Relaxed surfaces of Pd5NiMn2 (Cmmm)

Miller indices refer to the conventional cell with roughly a = 7.7 Å, b = 7.8 Å, c = 3.8 Å. A slab's termination, or an adsorbate's site, needn't be the most stable one. Unless it was free, the lattice is the bulk crystal's, which may come from another functional.

A (221) slab (10 Mn, 5 Ni and 25 Pd atoms, net moment 53.9 μB), relaxed in r2SCAN:
40
Lattice="5.4437 0 0 -0.2096 9.4591 0 0 0 23.3216" pbc="T T F"
Pd 5.286 1.537 7.2
Mn 1.118 3.894 7.197
Pd 5.174 6.271 7.183
Pd 1.157 8.662 7.177
Ni 2.588 1.504 7.337
Pd 3.764 3.819 7.277
Pd 2.446 6.215 7.26
Mn 3.826 8.615 7.285
Pd 1.382 2.4 9.373
Ni 2.617 4.698 9.421
Pd 5.337 4.718 9.411
Mn 1.141 7.098 9.385
Pd 5.218 9.455 9.442
Mn 4.064 2.335 9.459
Pd 3.831 7.025 9.52
Pd 2.493 9.43 9.486
Pd 1.401 5.581 11.563
Mn 1.37 0.83 11.65
Pd 0 3.165 11.661
Pd 2.722 3.165 11.661
Mn 4.073 5.501 11.672
Pd -0.105 7.895 11.661
Ni 2.617 7.895 11.661
Pd 4.043 0.75 11.758
Pd 2.741 6.36 13.835
Pd 1.404 8.765 13.802
Pd 0.107 1.613 13.911
Ni 2.826 1.632 13.901
Pd 4.061 3.931 13.949
Mn 1.38 3.996 13.862
Pd 0.016 6.335 13.879
Mn 4.093 8.692 13.936
Pd 1.68 2.512 16.044
Ni 2.855 4.827 15.985
Mn 1.408 7.175 16.037
Pd 0.27 0.06 16.138
Pd 2.998 0.116 16.061
Mn 4.326 2.437 16.125
Pd 0.158 4.794 16.122
Pd 4.077 7.128 16.145

A (100) slab (6 Mn, 3 Ni and 15 Pd atoms, net moment 32.2 μB), relaxed in r2SCAN with the first 8 atoms held:
24
Lattice="3.8692 0 0 0 7.5489 0 0 0 24.1212" pbc="T T F"
Mn 1.935 0 11.132
Pd 0 1.887 11.097
Mn 1.935 3.774 11.063
Pd 0 5.662 11.097
Pd 0 0 13.059
Pd 1.935 2.007 13.059
Ni 0 3.774 13.059
Pd 1.935 5.542 13.059
Mn 1.935 0 7.184
Pd 0 1.789 7.177
Pd 0 5.76 7.177
Mn 1.935 3.774 7.273
Pd 1.935 1.771 9.138
Pd 0 3.774 9.093
Pd 1.935 5.778 9.138
Ni 0 0 9.172
Mn 1.935 0 14.922
Pd 0 1.93 15.006
Pd 0 5.619 15.006
Mn 1.935 3.774 15.146
Ni 0 0 16.705
Pd 1.935 1.671 16.955
Pd 0 3.774 17.015
Pd 1.935 5.878 16.955

A (110) slab (4 Mn, 2 Ni and 10 Pd atoms, net moment 21.5 μB), relaxed in r2SCAN with the first 8 atoms held:
16
Lattice="3.8692 0 0 0 5.4437 0 0 0 23.8234" pbc="T T F"
Pd 0 0.105 9.86
Ni 0 2.827 9.86
Pd 1.935 4.052 11.133
Mn 1.935 1.388 11.244
Pd 0 0 12.58
Pd 0 2.722 12.58
Mn 1.935 4.055 13.916
Pd 1.935 1.392 14.026
Pd 0 0.212 7.181
Pd 0 2.96 7.29
Mn 1.935 4.298 8.446
Pd 1.935 1.59 8.608
Ni 0 2.646 15.303
Pd 0 5.357 15.393
Pd 1.935 3.816 16.537
Mn 1.935 1.227 16.593
